Relaxed structures from a DFT study of an interstitial O2 molecule in amorphous In-Ga oxide (In:Ga = 3:1)

They can include metastable forms and reference structures, such as a clean host or a free molecule. Learned potentials proposed many of the starting structures, and made any amorphous part.

A periodic cell (Ga18In54O110, net moment 2 μB), relaxed in r2SCAN:
182
Lattice="13.2629 0 0 0 13.2629 0 0 0 13.2629" pbc="T T T"
O 8.907 5.852 0.141
O 4.323 10.132 0.06
O 1.496 1.381 0.192
O 9.056 1.07 0.374
Ga 7.298 1.501 0.527
O 4.824 7.627 0.496
O 10.649 8.766 0.504
O 4.08 12.751 0.794
O 0.638 4.171 0.925
O 7.7 9.014 1.029
O 12.329 11.714 0.988
In 7.451 4.752 1.147
In 11.921 5.024 1.08
O 0.997 9.263 1.142
In 2.558 10.791 1.113
O 9.464 11.34 1.129
In 10.364 2.208 1.473
In 3.967 6.055 1.531
O 1.945 6.671 1.624
In 9.227 7.553 1.583
O 6.341 11.377 1.646
O 2.947 2.913 1.706
In 5.513 9.265 1.679
O 5.531 4.719 1.827
In 11.189 10.191 1.982
O 6.512 1.396 2.202
O 8.688 3.482 2.279
O 10.742 6.253 2.268
O 1.546 12.249 2.275
In 1.735 1.287 2.373
O 11.599 3.471 2.407
In 8.113 10.657 2.645
In 5.259 12.954 2.591
In 4.687 3.085 2.794
In 1.383 4.647 2.802
O 7.921 6.289 2.764
In 0.569 7.86 2.779
O 13.03 0.859 3.011
O 3.589 10.266 2.985
Ga 13.021 12.282 2.953
O 4.634 7.59 3.13
O 9.63 9.168 3.106
O 3.51 0.604 3.418
O 10.008 1.351 3.374
O 11.294 11.779 3.403
O 3.38 4.862 3.507
O 12.44 9.235 3.523
In 9.656 5.07 3.588
O 6.627 9.345 3.595
O 0.049 6.015 3.654
In 7.923 2.178 3.882
O 1.009 3.01 4.035
In 6.56 7.18 4.017
Ga 3.511 8.686 4.144
In 2.709 11.972 4.087
O 8.438 12.058 4.144
Ga 10.044 12.911 4.118
In 12.135 2.345 4.217
O 5.784 2.584 4.447
O 1.691 8.595 4.38
O 5.604 12.061 4.465
O 0.584 11.641 4.662
In 10.773 8.771 4.827
O 11.073 4.107 4.917
O 8.361 3.992 4.996
O 5.78 5.454 5.043
Ga 5.94 10.325 5.027
O 10.055 6.732 5.08
Ga 3.942 5.337 5.184
Ga 0.307 9.837 5.211
In 12.228 5.813 5.52
O 8.285 1.147 5.65
O 4.441 9.405 5.584
O 10.935 0.179 5.66
O 3.459 7.007 5.773
O 2.73 1.472 6.049
O 6.967 7.696 5.997
O 12.631 7.836 5.956
In 7.103 12.73 5.956
In 4.759 1.984 6.14
In 1.458 3.153 6.115
Ga 6.959 4.55 6.098
O 11.922 10.341 6.061
O 2.996 11.862 6.069
O 12.709 2.388 6.283
O 3.593 3.975 6.391
O 0.925 5.27 6.537
In 1.458 7.427 6.486
O 9.525 9.234 6.481
O 6.944 10.666 6.513
In 9.886 3.999 6.655
In 12.332 12.293 6.735
In 8.848 7.186 6.781
O 1.369 9.517 6.8
O 5.498 0.305 7.017
Ga 9.679 0.653 7.036
In 5.116 7.798 6.967
Ga 2.437 0.035 7.058
O 6.251 3.266 7.24
O 8.206 5.2 7.353
O 11.23 5.39 7.383
In 3.073 10.409 7.547
Ga 8.551 10.504 7.532
O 8.668 12.417 7.455
O 0.672 0.096 7.694
O 9.436 2.373 7.843
In 11.483 9.356 7.923
O 5.326 6.061 8.073
O 11.19 0.259 8.245
In 12.618 1.908 8.288
O 1.217 3.101 8.316
In 4.547 4.095 8.347
O 4.669 9.344 8.304
Ga 1.283 5.107 8.484
O 1.945 6.918 8.466
O 10.063 7.569 8.475
O 12.542 11.144 8.64
O 3.094 12.421 8.581
O 4.053 2.041 8.789
O 7.526 9.063 8.796
In 7.679 2.987 8.887
Ga 11.594 6.37 8.918
O 9.87 10.408 8.935
In 4.987 0.1 9.045
O 12.57 7.986 9.038
O 6.419 11.8 9.323
O 12.977 5.141 9.403
Ga 6.043 10.009 9.391
In 0.979 12.17 9.518
O 1.977 10.226 9.554
O 2.921 4.618 9.658
Ga 8.863 8.186 9.739
O 6.711 1.334 9.85
In 6.208 6.131 9.916
In 1.191 8.226 9.95
In 10.944 12.007 9.874
In 2.418 2.517 10.031
O 6.046 4.034 10
O 8.155 6.465 10.172
O 12.166 2.193 10.284
O 1.715 0.637 10.629
O 8.934 3.442 10.554
In 7.65 12.889 10.706
O 11.07 6.231 10.752
O 9.652 0.167 10.942
O 4.549 6.68 11.008
O 5.228 9.552 10.978
O 12.777 12.54 11.052
In 3.302 10.595 11.152
O 4.364 12.428 11.164
In 10.372 2.177 11.328
Ga 3.06 5.603 11.251
O 1.377 6.392 11.297
O 9.485 8.562 11.372
In 5.755 2.485 11.469
In 12.904 4.915 11.455
In 9.382 5.249 11.493
O 1.095 3.335 11.612
O 2.674 8.609 11.735
O 13.197 8.99 11.674
O 3.735 2.268 11.831
In 0.056 1.294 11.865
O 10.786 11.037 11.893
O 7.492 11.232 11.947
In 11.4 7.968 11.961
Ga 4.482 8.241 12.078
O 6.978 7.614 12.273
In 3.03 0.306 12.417
O 6.466 0.549 12.442
O 11.102 4.042 12.474
O 6.724 6.447 12.524
In 13.042 10.934 12.453
O 1.865 11.53 12.467
In 8.951 10.007 12.757
O 3.255 4.898 12.941
In 5.681 11.792 12.88
O 11.518 1.267 12.998
O 6.988 3.174 13.03
O 12.61 6.531 13.042
In 1.234 7.64 13.053
In 10.459 12.708 13.142
Ga 2.125 3.373 13.258

A periodic cell (Ga18In54O110, net moment 2 μB), relaxed in HSE06:
182
Lattice="13.2629 0 0 0 13.2629 0 0 0 13.2629" pbc="T T T"
Ga 2.098 3.38 0.027
O 8.874 5.846 0.121
O 4.284 10.192 0.071
O 1.508 1.38 0.18
O 9.097 1.092 0.334
Ga 7.332 1.48 0.53
O 4.795 7.681 0.48
O 10.637 8.768 0.494
O 4.112 12.854 0.793
O 0.647 4.203 0.947
O 12.288 11.69 0.896
O 7.711 9.024 1.019
In 11.915 5.007 1.078
O 0.976 9.219 1.143
In 2.5 10.737 1.115
O 9.461 11.346 1.106
In 7.466 4.735 1.156
In 10.362 2.192 1.492
In 3.966 6.1 1.511
O 1.952 6.678 1.626
In 9.226 7.557 1.569
O 6.326 11.375 1.644
O 2.933 2.877 1.744
In 5.518 9.298 1.652
O 5.529 4.76 1.8
In 11.208 10.206 1.955
O 6.632 1.316 2.224
O 10.706 6.213 2.235
In 1.805 1.168 2.312
O 8.706 3.488 2.289
O 1.509 12.167 2.306
O 11.646 3.423 2.372
In 8.119 10.651 2.613
In 5.277 12.973 2.599
In 4.645 3.203 2.82
In 1.378 4.668 2.819
O 7.924 6.298 2.767
In 0.576 7.873 2.799
O 3.585 10.245 2.965
O 13.161 0.857 3.136
O 4.642 7.58 3.116
O 9.652 9.183 3.079
Ga 13.06 12.286 3.124
O 3.486 0.493 3.434
O 10.036 1.342 3.377
O 11.316 11.807 3.364
O 3.377 4.893 3.519
O 12.436 9.25 3.517
In 9.64 5.098 3.604
O 0.028 6.036 3.624
O 6.634 9.335 3.565
In 7.928 2.174 3.867
In 6.55 7.182 4.002
O 0.975 3.137 4.125
Ga 3.53 8.678 4.131
In 2.727 11.892 4.104
O 8.467 12.01 4.129
Ga 10.041 12.906 4.117
In 12.192 2.405 4.213
O 5.738 2.548 4.396
O 1.719 8.597 4.374
O 5.635 12.048 4.452
O 0.606 11.588 4.743
In 10.765 8.822 4.811
O 11.079 4.148 4.902
O 8.362 3.985 4.989
O 5.79 5.438 5.026
Ga 5.971 10.313 5.005
O 10.095 6.781 5.068
Ga 3.954 5.341 5.204
Ga 0.309 9.758 5.269
In 12.246 5.849 5.504
O 8.29 1.114 5.596
O 4.482 9.381 5.551
O 10.922 0.112 5.676
O 3.477 7 5.805
O 12.729 7.853 5.905
In 7.096 12.726 5.941
O 6.972 7.676 5.979
O 2.731 1.493 6.075
In 4.758 2.001 6.128
Ga 6.981 4.572 6.102
O 11.926 10.314 6.093
O 3.025 11.851 6.082
In 1.444 3.162 6.161
O 12.679 2.402 6.307
O 3.607 3.976 6.399
In 1.498 7.409 6.533
O 9.524 9.248 6.475
O 6.958 10.666 6.497
In 9.909 4.022 6.647
O 0.929 5.281 6.577
In 8.87 7.213 6.753
O 1.425 9.488 6.824
In 12.323 12.272 6.759
Ga 2.432 0.029 7.037
O 5.514 0.338 7.002
Ga 9.671 0.649 7.019
In 5.139 7.809 6.962
O 6.269 3.286 7.236
O 8.242 5.243 7.309
O 11.238 5.432 7.36
O 8.635 12.442 7.45
Ga 8.549 10.527 7.523
In 3.078 10.425 7.584
O 0.67 0.083 7.683
O 9.406 2.388 7.791
In 11.45 9.383 7.96
O 5.322 6.062 8.071
O 11.181 0.269 8.239
In 12.614 1.893 8.292
O 1.2 3.099 8.344
In 4.553 4.085 8.345
O 4.684 9.357 8.279
Ga 1.265 5.109 8.514
O 1.928 6.918 8.517
O 10.035 7.585 8.48
O 12.54 11.157 8.648
O 3.093 12.438 8.573
O 4.053 2.047 8.785
O 7.521 9.084 8.827
In 7.68 2.948 8.89
Ga 11.58 6.388 8.917
O 9.872 10.467 8.902
In 4.99 0.112 9.018
O 12.562 7.997 9.011
O 6.391 11.809 9.338
O 12.953 5.152 9.419
Ga 6.03 10.016 9.405
In 0.983 12.182 9.51
O 1.975 10.245 9.587
O 2.922 4.607 9.658
Ga 8.824 8.149 9.753
O 6.703 1.326 9.855
In 6.185 6.1 9.908
In 10.932 12.043 9.865
In 2.429 2.514 10.036
O 6.054 4.014 9.994
In 1.167 8.239 9.963
O 8.115 6.45 10.205
O 12.158 2.175 10.28
O 8.945 3.428 10.548
O 1.713 0.644 10.63
O 11.035 6.246 10.743
In 7.639 12.879 10.715
O 9.626 0.187 10.899
O 4.536 6.645 11.013
O 5.182 9.53 10.966
O 12.781 12.543 11.027
In 3.285 10.6 11.2
O 4.348 12.419 11.176
In 10.373 2.159 11.335
Ga 3.04 5.574 11.26
O 1.37 6.38 11.312
O 9.475 8.584 11.359
In 5.773 2.474 11.479
In 12.893 4.91 11.456
In 9.382 5.228 11.495
O 1.093 3.336 11.627
O 2.64 8.604 11.749
O 13.162 8.975 11.667
O 3.76 2.256 11.799
O 10.745 11.068 11.845
In 0.059 1.294 11.852
O 7.45 11.227 11.949
In 11.37 7.955 11.97
Ga 4.441 8.217 12.043
O 6.964 7.564 12.302
In 3.044 0.318 12.402
O 6.494 0.55 12.437
In 13.02 10.93 12.396
O 11.112 4.046 12.459
O 6.66 6.436 12.548
O 1.841 11.526 12.49
In 8.94 10.029 12.739
In 5.66 11.83 12.897
O 11.537 1.26 12.981
O 3.247 4.882 12.955
O 12.588 6.513 13.03
O 6.974 3.155 13.058
In 1.203 7.611 13.059
In 10.504 12.696 13.151

A periodic cell (Ga18In54O110, charge -1, net moment 1 μB), relaxed in r2SCAN:
182
Lattice="13.2629 0 0 0 13.2629 0 0 0 13.2629" pbc="T T T"
Ga 2.078 3.388 0.006
O 4.329 10.158 0.088
O 1.494 1.395 0.184
O 9.089 5.841 0.195
O 9.048 1.013 0.44
O 4.827 7.62 0.488
O 10.655 8.785 0.497
Ga 7.295 1.466 0.551
O 4.08 12.782 0.796
O 0.596 4.197 0.913
In 7.424 4.821 1.026
O 7.71 9.042 1.032
O 12.33 11.724 0.988
In 11.845 5.067 1.056
In 2.565 10.801 1.128
O 9.471 11.337 1.12
O 1.003 9.269 1.154
In 10.326 2.237 1.465
In 3.98 6.045 1.528
O 1.956 6.671 1.624
In 9.23 7.561 1.564
In 5.559 9.25 1.639
O 6.346 11.393 1.647
O 2.922 2.935 1.714
O 5.534 4.71 1.851
In 11.188 10.2 1.982
O 6.504 1.383 2.224
O 8.648 3.513 2.242
O 10.781 6.32 2.338
O 1.535 12.261 2.278
In 1.729 1.292 2.369
O 11.569 3.505 2.382
In 8.117 10.664 2.638
In 5.249 12.947 2.601
O 7.906 6.313 2.739
In 4.673 3.089 2.808
In 1.37 4.661 2.784
In 0.575 7.87 2.786
O 13.024 0.871 3.007
O 3.572 10.301 3.01
Ga 13.012 12.294 2.956
O 4.628 7.603 3.126
O 9.635 9.183 3.107
O 3.5 0.614 3.414
O 10.027 1.391 3.388
O 11.284 11.8 3.398
O 3.367 4.864 3.523
O 12.447 9.252 3.53
In 9.627 5.089 3.559
O 6.624 9.353 3.59
O 0.084 6.037 3.683
In 7.901 2.207 3.866
O 0.988 3.028 4.024
In 6.555 7.189 4.016
Ga 3.523 8.717 4.14
In 2.694 11.992 4.098
O 8.432 12.082 4.125
Ga 10.035 12.939 4.114
In 12.115 2.37 4.193
O 1.705 8.595 4.39
O 5.762 2.587 4.466
O 5.596 12.056 4.472
O 0.573 11.65 4.671
In 10.768 8.783 4.827
O 11.066 4.133 4.896
O 8.355 4.006 4.975
Ga 5.942 10.319 5.034
O 5.777 5.467 5.058
O 10.052 6.75 5.088
Ga 3.937 5.34 5.192
Ga 0.307 9.836 5.222
In 12.218 5.836 5.508
O 8.284 1.161 5.63
O 4.449 9.395 5.6
O 10.924 0.17 5.667
O 3.473 6.998 5.818
In 7.099 12.744 5.94
O 2.72 1.478 6.029
O 6.965 7.71 5.998
O 12.642 7.854 5.954
In 1.446 3.159 6.102
Ga 6.969 4.563 6.096
O 11.924 10.347 6.07
O 2.992 11.87 6.077
In 4.749 2.01 6.186
O 12.691 2.394 6.266
O 3.593 3.99 6.414
O 0.921 5.271 6.534
In 1.466 7.43 6.486
O 9.519 9.254 6.478
O 6.955 10.682 6.505
In 9.896 4.011 6.638
In 12.337 12.298 6.737
In 8.846 7.204 6.786
O 1.38 9.523 6.808
O 5.497 0.305 7.012
Ga 9.672 0.663 7.033
In 5.131 7.77 7.014
Ga 2.439 0.049 7.059
O 6.265 3.284 7.24
O 8.233 5.209 7.327
O 11.239 5.403 7.375
Ga 8.553 10.524 7.54
O 8.645 12.445 7.463
In 3.091 10.412 7.551
O 0.674 0.105 7.695
O 9.44 2.387 7.834
In 11.488 9.369 7.933
O 11.19 0.265 8.243
O 5.413 6.083 8.173
In 12.618 1.91 8.273
O 1.208 3.087 8.3
O 4.684 9.352 8.316
In 4.574 4.149 8.361
Ga 1.276 5.099 8.473
O 1.939 6.914 8.467
O 10.082 7.599 8.469
O 12.568 11.152 8.646
O 3.097 12.434 8.579
O 4.059 2.051 8.727
O 7.556 9.101 8.797
In 7.684 3.002 8.888
Ga 11.603 6.382 8.914
O 9.896 10.457 8.918
In 4.996 0.105 9.042
O 12.586 7.996 9.04
O 6.417 11.796 9.328
O 12.973 5.132 9.394
Ga 6.055 10.003 9.412
In 1.003 12.167 9.523
O 2.897 4.601 9.642
O 2.008 10.224 9.573
Ga 8.85 8.157 9.738
O 6.726 1.324 9.84
In 10.963 12.028 9.878
In 2.437 2.505 10.004
O 6.042 3.993 9.994
In 1.208 8.228 9.957
In 6.215 6.096 10.12
O 8.194 6.429 10.098
O 12.169 2.189 10.268
O 1.718 0.641 10.624
O 8.933 3.465 10.558
O 11.081 6.245 10.746
In 7.661 12.884 10.7
O 9.658 0.183 10.947
O 4.415 6.69 10.9
O 5.261 9.524 11.005
O 12.79 12.55 11.055
Ga 3.006 5.573 11.245
In 3.324 10.559 11.2
O 4.362 12.408 11.166
In 10.378 2.202 11.31
O 1.342 6.394 11.299
O 9.475 8.557 11.365
In 5.783 2.473 11.476
In 12.894 4.924 11.451
In 9.365 5.293 11.5
O 1.099 3.342 11.596
O 13.206 9.001 11.676
O 3.76 2.241 11.78
O 2.7 8.591 11.768
In 0.053 1.307 11.857
O 10.792 11.044 11.885
O 7.494 11.229 11.939
In 11.4 7.981 11.955
Ga 4.54 8.153 12.037
O 6.801 7.108 12.33
In 3.034 0.309 12.407
O 6.48 0.526 12.441
O 11.12 4.043 12.443
O 6.574 5.785 12.4
In 13.046 10.943 12.455
O 1.869 11.532 12.478
In 8.944 10.002 12.751
O 3.232 4.886 12.937
In 5.684 11.8 12.886
O 11.503 1.283 12.985
O 7.007 3.115 13.041
O 12.601 6.558 13.052
In 1.239 7.647 13.061
In 10.463 12.712 13.143

A periodic cell (Ga18In54O110, charge -1, net moment 1 μB), relaxed in HSE06:
182
Lattice="13.2629 0 0 0 13.2629 0 0 0 13.2629" pbc="T T T"
Ga 2.049 3.399 0.032
O 4.293 10.26 0.105
O 1.523 1.407 0.161
O 9.017 5.852 0.158
O 9.11 1.092 0.343
Ga 7.339 1.464 0.547
O 4.754 7.705 0.492
O 10.631 8.786 0.49
O 4.194 12.978 0.771
O 0.602 4.223 0.934
In 7.412 4.814 1.038
O 7.711 9.054 1.017
O 12.323 11.691 0.951
In 11.859 5.05 1.066
In 2.492 10.702 1.122
O 9.468 11.355 1.103
O 0.97 9.207 1.161
In 10.33 2.241 1.487
In 3.969 6.1 1.514
In 9.21 7.559 1.544
O 1.951 6.665 1.629
In 5.555 9.301 1.615
O 6.335 11.391 1.65
O 2.887 2.926 1.77
O 5.507 4.76 1.849
In 11.189 10.2 1.968
O 8.665 3.526 2.248
O 1.542 12.203 2.239
In 1.805 1.177 2.299
O 6.688 1.274 2.252
O 10.729 6.274 2.291
O 11.625 3.46 2.36
In 8.117 10.664 2.617
In 5.282 12.986 2.612
O 7.899 6.321 2.744
In 1.359 4.655 2.809
In 0.573 7.858 2.809
In 4.602 3.228 2.868
O 3.562 10.251 2.982
Ga 13.051 12.277 3.004
O 13.152 0.853 3.095
O 4.625 7.571 3.135
O 9.638 9.192 3.087
O 3.481 0.506 3.428
O 10.068 1.375 3.384
O 11.31 11.812 3.367
O 12.428 9.233 3.519
O 3.341 4.896 3.569
In 9.607 5.109 3.573
O 0.042 6.033 3.646
O 6.62 9.338 3.56
In 7.91 2.199 3.852
In 6.537 7.183 4.007
O 0.944 3.129 4.119
Ga 3.534 8.695 4.138
In 2.708 11.908 4.085
O 8.469 12.037 4.119
Ga 10.048 12.925 4.109
In 12.163 2.396 4.191
O 5.709 2.529 4.41
O 1.724 8.562 4.391
O 5.629 12.04 4.453
O 0.622 11.553 4.629
In 10.761 8.817 4.811
O 11.063 4.159 4.882
O 8.349 3.994 4.967
Ga 5.964 10.305 5.012
O 5.779 5.446 5.051
O 10.082 6.786 5.074
Ga 3.941 5.353 5.237
Ga 0.315 9.775 5.251
In 12.231 5.857 5.495
O 8.288 1.132 5.584
O 4.481 9.374 5.573
O 10.91 0.117 5.683
O 3.489 6.996 5.88
O 12.712 7.861 5.918
In 7.096 12.736 5.921
O 6.97 7.682 5.986
O 2.719 1.502 6.059
Ga 6.99 4.582 6.104
O 11.946 10.336 6.094
O 2.997 11.854 6.069
In 4.748 2.026 6.185
In 1.425 3.164 6.151
O 12.651 2.407 6.295
O 3.608 3.991 6.437
In 1.49 7.421 6.536
O 9.534 9.264 6.476
O 6.974 10.675 6.482
In 9.918 4.027 6.63
O 0.928 5.281 6.571
In 8.869 7.224 6.76
O 1.426 9.505 6.819
In 12.297 12.281 6.788
Ga 2.425 0.037 7.024
O 5.512 0.329 6.991
Ga 9.657 0.662 7.016
In 5.159 7.781 7.025
O 6.284 3.3 7.239
O 8.271 5.244 7.288
O 11.245 5.437 7.356
Ga 8.552 10.539 7.533
O 8.618 12.461 7.453
In 3.097 10.427 7.57
O 0.663 0.082 7.675
O 9.414 2.4 7.788
In 11.464 9.387 7.957
O 11.173 0.272 8.245
O 5.416 6.089 8.191
In 12.605 1.899 8.284
O 1.186 3.082 8.328
O 4.7 9.372 8.292
In 4.589 4.147 8.367
Ga 1.261 5.105 8.502
O 1.914 6.92 8.518
O 10.057 7.608 8.473
O 3.096 12.45 8.558
O 4.07 2.061 8.723
O 12.563 11.159 8.665
O 7.555 9.122 8.825
In 7.691 2.967 8.894
Ga 11.592 6.397 8.913
O 9.903 10.505 8.886
In 5 0.116 9.01
O 12.576 8.008 9.021
O 6.395 11.806 9.339
O 12.949 5.14 9.407
Ga 6.045 10.013 9.429
In 1.012 12.174 9.513
O 2.895 4.593 9.637
O 2.011 10.242 9.601
O 6.724 1.315 9.832
Ga 8.823 8.132 9.751
In 10.958 12.049 9.883
In 2.451 2.503 9.999
O 6.062 3.979 9.994
In 1.185 8.248 9.975
In 6.201 6.07 10.134
O 8.169 6.422 10.14
O 12.151 2.174 10.271
O 1.721 0.649 10.617
O 8.946 3.441 10.564
O 11.056 6.257 10.743
In 7.659 12.876 10.697
O 9.644 0.186 10.914
O 4.399 6.654 10.908
O 5.217 9.508 10.996
O 12.805 12.55 11.034
In 3.315 10.567 11.244
O 4.353 12.407 11.17
In 10.376 2.175 11.342
Ga 2.981 5.546 11.251
O 1.331 6.385 11.309
O 9.484 8.601 11.344
In 5.802 2.46 11.479
In 12.878 4.919 11.451
In 9.374 5.267 11.497
O 1.094 3.348 11.605
O 3.787 2.237 11.734
O 13.177 8.993 11.678
In 0.067 1.31 11.836
O 2.674 8.59 11.787
O 10.782 11.076 11.872
O 7.462 11.231 11.94
In 11.377 7.974 11.967
Ga 4.511 8.129 12.007
O 6.74 7.102 12.349
In 3.06 0.327 12.389
O 6.544 0.543 12.418
O 11.122 4.046 12.449
O 6.503 5.81 12.437
In 13.031 10.947 12.415
O 1.852 11.527 12.5
In 8.931 10.024 12.739
O 3.217 4.874 12.948
In 5.68 11.863 12.902
O 11.55 1.264 12.977
O 12.581 6.542 13.043
O 6.963 3.114 13.081
In 1.215 7.61 13.065
In 10.504 12.712 13.159

A periodic cell (Ga18In54O110, charge -2), relaxed in r2SCAN:
182
Lattice="13.2629 0 0 0 13.2629 0 0 0 13.2629" pbc="T T T"
O 9.006 1.328 0.15
O 8.835 6.039 0.125
O 4.288 10.08 0.122
O 1.495 1.396 0.214
O 5.136 7.538 0.347
O 10.667 8.821 0.479
Ga 7.25 1.326 0.728
O 6.081 2.774 0.763
O 4.094 12.768 0.838
O 0.623 4.229 0.92
In 7.352 4.862 1.028
O 7.749 9.051 0.985
O 12.308 11.765 0.984
In 11.917 5.073 1.11
O 0.935 9.325 1.13
O 9.436 11.425 1.117
In 2.549 10.823 1.153
In 10.311 2.318 1.399
In 3.951 6.199 1.452
O 1.941 6.773 1.557
In 9.233 7.581 1.559
In 5.639 9.197 1.593
O 6.301 11.292 1.645
O 2.913 2.965 1.711
In 11.185 10.234 1.968
O 5.607 5.15 2.079
O 8.632 3.554 2.198
O 10.756 6.295 2.291
O 1.502 12.27 2.308
O 7.068 0.709 2.433
In 1.77 1.306 2.413
O 11.595 3.487 2.392
In 4.816 3.261 2.462
In 8.103 10.686 2.645
In 5.264 12.875 2.675
In 1.393 4.659 2.794
O 7.979 6.358 2.812
In 0.563 7.9 2.77
O 4.579 7.724 3.036
Ga 12.99 12.319 2.961
O 13.069 0.883 3.062
O 9.644 9.208 3.071
O 3.505 10.394 3.052
O 10.048 1.353 3.291
O 3.349 4.973 3.445
O 11.282 11.805 3.4
O 3.514 0.55 3.463
O 12.434 9.263 3.533
In 9.607 5.103 3.563
O 0.055 6.042 3.618
O 6.664 9.291 3.593
In 7.944 2.154 3.814
O 0.994 3.04 4.033
In 6.473 7.112 3.963
Ga 3.511 8.815 4.109
Ga 10.011 12.939 4.121
In 12.103 2.366 4.195
O 5.751 2.51 4.152
In 2.617 12.012 4.162
O 8.54 11.882 4.267
O 1.709 8.585 4.38
O 5.657 11.949 4.5
O 0.525 11.644 4.741
In 10.726 8.838 4.819
O 11.059 4.148 4.887
O 8.353 3.959 4.96
Ga 3.916 5.308 5.136
O 5.759 5.421 5.057
O 10.083 6.784 5.087
Ga 6 10.211 5.075
Ga 0.276 9.783 5.249
O 8.358 1.052 5.526
In 12.211 5.86 5.486
O 10.975 0.183 5.636
O 4.447 9.355 5.61
In 4.737 1.975 5.89
O 3.48 6.934 5.852
O 12.695 7.864 5.922
In 7.112 12.696 5.925
O 2.694 1.446 5.985
O 6.913 7.681 5.969
In 1.433 3.143 6.111
Ga 6.978 4.539 6.086
O 11.89 10.328 6.082
O 2.995 11.89 6.127
O 12.673 2.409 6.279
O 3.587 3.918 6.311
O 0.911 5.263 6.533
In 1.494 7.407 6.474
O 9.501 9.242 6.507
In 9.901 4.004 6.644
O 6.929 10.651 6.577
In 12.399 12.296 6.693
In 8.811 7.208 6.755
O 1.395 9.502 6.811
O 5.497 0.368 6.917
Ga 9.696 0.628 6.994
Ga 2.506 0.091 7.133
O 6.244 3.206 7.129
In 5.115 7.683 7.056
O 8.227 5.211 7.3
O 11.233 5.416 7.358
In 3.102 10.401 7.55
O 8.639 12.444 7.468
Ga 8.539 10.523 7.576
O 0.711 0.127 7.721
O 9.39 2.34 7.732
In 11.444 9.376 7.95
O 11.209 0.258 8.217
O 5.386 5.996 8.224
In 12.61 1.91 8.291
O 1.19 3.103 8.314
In 4.548 4.037 8.274
O 4.66 9.299 8.326
Ga 1.239 5.1 8.488
O 1.894 6.914 8.476
O 9.981 7.543 8.499
O 12.582 11.156 8.62
O 3.148 12.415 8.626
O 3.936 1.987 8.682
O 7.544 9.134 8.819
In 7.667 2.919 8.873
Ga 11.523 6.356 8.933
O 9.903 10.486 8.917
In 5.042 0.173 8.978
O 12.502 7.983 9.059
O 6.378 11.812 9.328
O 12.928 5.132 9.407
Ga 6.02 10.015 9.392
In 1.004 12.178 9.522
O 2.897 4.609 9.64
O 1.983 10.223 9.57
Ga 8.758 8.11 9.77
O 6.715 1.304 9.866
O 5.959 3.821 9.891
In 1.149 8.241 9.932
In 10.974 12.045 9.862
In 2.424 2.524 10.037
In 6.128 5.879 10.237
O 12.168 2.166 10.297
O 9.191 3.502 10.251
O 8.03 6.49 10.294
O 1.728 0.645 10.653
In 7.633 12.902 10.725
O 11 6.199 10.767
O 9.655 0.166 10.928
O 4.413 6.727 10.956
O 5.243 9.574 11.01
O 12.796 12.537 11.048
Ga 2.979 5.61 11.235
In 3.286 10.595 11.19
O 4.357 12.405 11.24
In 10.346 2.187 11.326
O 1.309 6.414 11.279
O 9.481 8.631 11.321
In 12.828 4.912 11.46
In 9.261 5.216 11.528
O 1.067 3.356 11.617
In 5.774 2.606 11.736
O 13.16 9.007 11.653
O 3.722 2.292 11.834
O 2.667 8.619 11.772
In 0.059 1.289 11.875
In 11.351 7.962 11.929
O 10.787 11.081 11.896
O 7.479 11.256 11.964
O 7.459 3.975 12.128
Ga 4.496 8.232 12.058
O 6.305 4.968 12.304
In 3.047 0.33 12.444
O 6.498 0.573 12.465
O 11.038 4.034 12.54
In 13.027 10.942 12.474
O 1.853 11.545 12.502
In 8.964 10.04 12.74
O 3.212 4.933 12.943
In 5.659 11.782 12.901
O 11.526 1.275 13.005
O 12.568 6.552 13.027
In 1.169 7.693 13.025
In 10.432 12.764 13.125
Ga 2.092 3.394 13.261
